Relaxed structures: monolayer ZrSe2 on Re(10-10)

The learned potential PET-MAD placed the sheet on the contact. DFT then relaxed the sheet and the contact's outer planes.

The sheet on a slab of the contact (Re96Se24Zr12), relaxed in r2SCAN+rVV10:
132
Lattice="-5.6885 -9.8527 0 11.3769 -6.5685 0 0 0 27.3054" pbc="T T F"
Re 5.214 -12.863 7.01
Re 1.422 -10.674 7.01
Re 6.637 -10.4 7.01
Re -2.37 -8.484 7.01
Re 2.844 -8.211 7.01
Re 8.059 -7.937 7.01
Re -0.948 -6.021 7.01
Re 4.266 -5.747 7.01
Re 9.481 -5.474 7.01
Re 0.474 -3.558 7.01
Re 5.688 -3.284 7.01
Re 1.896 -1.095 7.01
Re 2.607 -13 7.633
Re -1.185 -10.811 7.633
Re 4.029 -10.537 7.633
Re -4.977 -8.621 7.633
Re 0.237 -8.347 7.633
Re 5.451 -8.074 7.633
Re -3.555 -6.158 7.633
Re 1.659 -5.884 7.633
Re 6.874 -5.611 7.633
Re -2.133 -3.695 7.633
Re 3.081 -3.421 7.633
Re -0.711 -1.232 7.633
Re 4.503 -14.095 9.245
Re 0.711 -11.905 9.245
Re 5.926 -11.632 9.245
Re -3.081 -9.716 9.245
Re 2.133 -9.442 9.245
Re 7.348 -9.168 9.245
Re -1.659 -7.253 9.245
Re 3.555 -6.979 9.245
Re 8.77 -6.705 9.245
Re -0.237 -4.79 9.245
Re 4.977 -4.516 9.245
Re 1.185 -2.326 9.245
Re 3.318 -11.768 9.987
Re -0.474 -9.579 9.987
Re 4.74 -9.305 9.987
Re -4.266 -7.389 9.987
Re 0.948 -7.116 9.987
Re 6.163 -6.842 9.987
Re -2.844 -4.926 9.987
Re 2.37 -4.653 9.987
Re 7.585 -4.379 9.987
Re -1.422 -2.463 9.987
Re 3.792 -2.189 9.987
Re 0 0 9.987
Re 5.214 -12.863 11.622
Re 1.422 -10.674 11.622
Re 6.637 -10.4 11.622
Re -2.37 -8.484 11.622
Re 2.844 -8.211 11.622
Re 8.059 -7.937 11.622
Re -0.948 -6.021 11.622
Re 4.266 -5.747 11.622
Re 9.481 -5.474 11.622
Re 0.474 -3.558 11.622
Re 5.688 -3.284 11.622
Re 1.896 -1.095 11.622
Re 2.607 -13 12.388
Re -1.185 -10.811 12.388
Re 4.029 -10.537 12.388
Re -4.977 -8.621 12.388
Re 0.237 -8.347 12.388
Re 5.451 -8.074 12.388
Re -3.555 -6.158 12.388
Re 1.659 -5.884 12.388
Re 6.874 -5.611 12.388
Re -2.133 -3.695 12.388
Re 3.081 -3.421 12.388
Re -0.711 -1.232 12.388
Re 4.515 -14.093 13.92
Re 0.702 -11.922 13.927
Re 5.94 -11.64 13.924
Re -3.081 -9.714 13.935
Re 2.132 -9.441 13.905
Re 7.352 -9.179 13.92
Re -1.659 -7.253 13.941
Re 3.566 -6.962 13.927
Re 8.792 -6.718 13.902
Re -0.238 -4.791 13.935
Re 4.989 -4.522 13.883
Re 1.184 -2.326 13.893
Re 7.051 -13.947 14.656
Re -1.925 -12.002 14.729
Re 3.318 -11.794 14.721
Re 8.494 -11.45 14.655
Re 4.763 -9.292 14.721
Re 6.207 -6.823 14.671
Re 2.321 -4.647 14.729
Re 7.59 -4.428 14.67
Re -1.393 -2.468 14.691
Re 0.019 -0.023 14.691
Re -0.431 -9.59 14.825
Re 0.979 -7.147 14.825
Se 4.395 -4.18 16.241
Se 1.342 -11.001 16.251
Se 3.086 -7.984 16.25
Se -3.383 -10.64 16.395
Se -1.324 -7.45 16.44
Se 0.412 -4.064 16.392
Se 4.867 -11.023 16.731
Se 3.091 -14.15 16.778
Se 6.689 -7.922 16.776
Se 10.107 -7.478 16.808
Se 6.45 -14.02 17.045
Se 8.253 -10.896 17.044
Zr -0.931 -11.655 17.566
Zr 0.812 -8.681 17.561
Zr 2.518 -5.687 17.561
Zr 6.552 -5.428 17.75
Zr 0.719 -2.051 18.342
Zr 2.787 -11.964 18.367
Zr 4.643 -8.749 18.364
Zr -2.909 -8.63 18.359
Zr -1.092 -5.486 18.356
Zr 4.564 -15.219 18.627
Zr 8.352 -8.662 18.626
Zr 6.521 -11.978 18.763
Se 2.849 -3.29 19.03
Se 0.619 -13.044 19.329
Se 4.494 -6.333 19.326
Se 0.942 -6.614 19.448
Se -0.912 -9.825 19.451
Se 2.558 -9.687 19.622
Se -4.762 -9.829 19.929
Se 8.132 -6.34 19.867
Se -0.977 -3.278 19.923
Se -2.824 -6.581 20.058
Se 4.472 -13.027 20.154
Se 6.408 -9.677 20.152

The sheet on a slab of the contact (Re120Se24Zr12), relaxed in r2SCAN+rVV10:
156
Lattice="-5.6885 -9.8527 0 11.3769 -6.5685 0 0 0 29.6889" pbc="T T F"
Re 4.503 -14.095 7.025
Re 0.711 -11.905 7.025
Re 5.926 -11.632 7.025
Re -3.081 -9.716 7.025
Re 2.133 -9.442 7.025
Re 7.348 -9.168 7.025
Re -1.659 -7.253 7.025
Re 3.555 -6.979 7.025
Re 8.77 -6.705 7.025
Re -0.237 -4.79 7.025
Re 4.977 -4.516 7.025
Re 1.185 -2.326 7.025
Re 3.318 -11.768 7.66
Re -0.474 -9.579 7.66
Re 4.74 -9.305 7.66
Re -4.266 -7.389 7.66
Re 0.948 -7.116 7.66
Re 6.163 -6.842 7.66
Re -2.844 -4.926 7.66
Re 2.37 -4.653 7.66
Re 7.585 -4.379 7.66
Re -1.422 -2.463 7.66
Re 3.792 -2.189 7.66
Re 0 0 7.66
Re 5.214 -12.863 9.264
Re 1.422 -10.674 9.264
Re 6.637 -10.4 9.264
Re -2.37 -8.484 9.264
Re 2.844 -8.211 9.264
Re 8.059 -7.937 9.264
Re -0.948 -6.021 9.264
Re 4.266 -5.747 9.264
Re 9.481 -5.474 9.264
Re 0.474 -3.558 9.264
Re 5.688 -3.284 9.264
Re 1.896 -1.095 9.264
Re 2.607 -13 10
Re -1.185 -10.811 10
Re 4.029 -10.537 10
Re -4.977 -8.621 10
Re 0.237 -8.347 10
Re 5.451 -8.074 10
Re -3.555 -6.158 10
Re 1.659 -5.884 10
Re 6.874 -5.611 10
Re -2.133 -3.695 10
Re 3.081 -3.421 10
Re -0.711 -1.232 10
Re 4.503 -14.095 11.632
Re 0.711 -11.905 11.632
Re 5.926 -11.632 11.632
Re -3.081 -9.716 11.632
Re 2.133 -9.442 11.632
Re 7.348 -9.168 11.632
Re -1.659 -7.253 11.632
Re 3.555 -6.979 11.632
Re 8.77 -6.705 11.632
Re -0.237 -4.79 11.632
Re 4.977 -4.516 11.632
Re 1.185 -2.326 11.632
Re 3.318 -11.768 12.379
Re -0.474 -9.579 12.379
Re 4.74 -9.305 12.379
Re -4.266 -7.389 12.379
Re 0.948 -7.116 12.379
Re 6.163 -6.842 12.379
Re -2.844 -4.926 12.379
Re 2.37 -4.653 12.379
Re 7.585 -4.379 12.379
Re -1.422 -2.463 12.379
Re 3.792 -2.189 12.379
Re 0 0 12.379
Re 5.214 -12.863 13.994
Re 1.422 -10.674 13.994
Re 6.637 -10.4 13.994
Re -2.37 -8.484 13.994
Re 2.844 -8.211 13.994
Re 8.059 -7.937 13.994
Re -0.948 -6.021 13.994
Re 4.266 -5.747 13.994
Re 9.481 -5.474 13.994
Re 0.474 -3.558 13.994
Re 5.688 -3.284 13.994
Re 1.896 -1.095 13.994
Re 2.607 -13 14.764
Re -1.185 -10.811 14.764
Re 4.029 -10.537 14.764
Re -4.977 -8.621 14.764
Re 0.237 -8.347 14.764
Re 5.451 -8.074 14.764
Re -3.555 -6.158 14.764
Re 1.659 -5.884 14.764
Re 6.874 -5.611 14.764
Re -2.133 -3.695 14.764
Re 3.081 -3.421 14.764
Re -0.711 -1.232 14.764
Re 4.528 -14.066 16.316
Re 0.727 -11.887 16.319
Re 5.955 -11.627 16.269
Re -3.066 -9.726 16.305
Re 2.139 -9.426 16.281
Re 7.343 -9.165 16.278
Re -1.663 -7.251 16.265
Re 3.557 -6.981 16.299
Re 8.784 -6.703 16.259
Re -0.233 -4.795 16.306
Re 4.983 -4.508 16.323
Re 1.206 -2.35 16.318
Re -1.865 -12.044 17.005
Re 2.389 -4.695 17.013
Re 1.936 -14.244 17.13
Re 3.294 -11.759 17.12
Re -5.686 -9.852 17.082
Re -0.488 -9.556 17.077
Re 4.686 -9.267 17.09
Re 9.888 -9.05 17.113
Re -4.256 -7.385 17.112
Re 0.929 -7.12 17.072
Re 6.196 -6.851 17.081
Re -2.845 -4.95 17.113
Se 3.969 -15.288 18.564
Se 5.46 -11.32 18.641
Se 7.716 -8.428 18.671
Se -3.063 -8.786 18.808
Se -1.062 -5.355 18.815
Se 0.459 -1.962 18.77
Se 5.627 -5 18.912
Se 1.762 -11.458 19.137
Se 0.418 -8.463 19.273
Se 3.772 -8.256 19.264
Se -1.698 -11.806 19.426
Se 2.221 -5.054 19.434
Zr -3.502 -6.253 19.823
Zr 3.803 -13.012 19.971
Zr 7.715 -6.191 20.237
Zr -1.68 -3.055 20.201
Zr -5.312 -9.462 20.269
Zr 5.91 -9.379 20.525
Zr 0.293 -12.911 20.889
Zr -1.618 -9.492 20.878
Zr 0.264 -6.23 20.917
Zr 4.179 -6.19 20.937
Zr 2.205 -9.542 21.066
Zr 2.187 -2.967 21.13
Se 5.935 -13.771 21.484
Se 9.769 -7.353 21.641
Se 7.84 -10.749 21.667
Se 4.22 -10.887 21.941
Se 2.359 -14.02 21.986
Se -1.914 -7.173 22.024
Se -3.723 -10.431 22.245
Se 6.169 -7.365 22.174
Se -0.003 -3.934 22.222
Se 0.232 -10.682 22.441
Se 2.183 -7.285 22.468
Se 4.088 -4.036 22.571
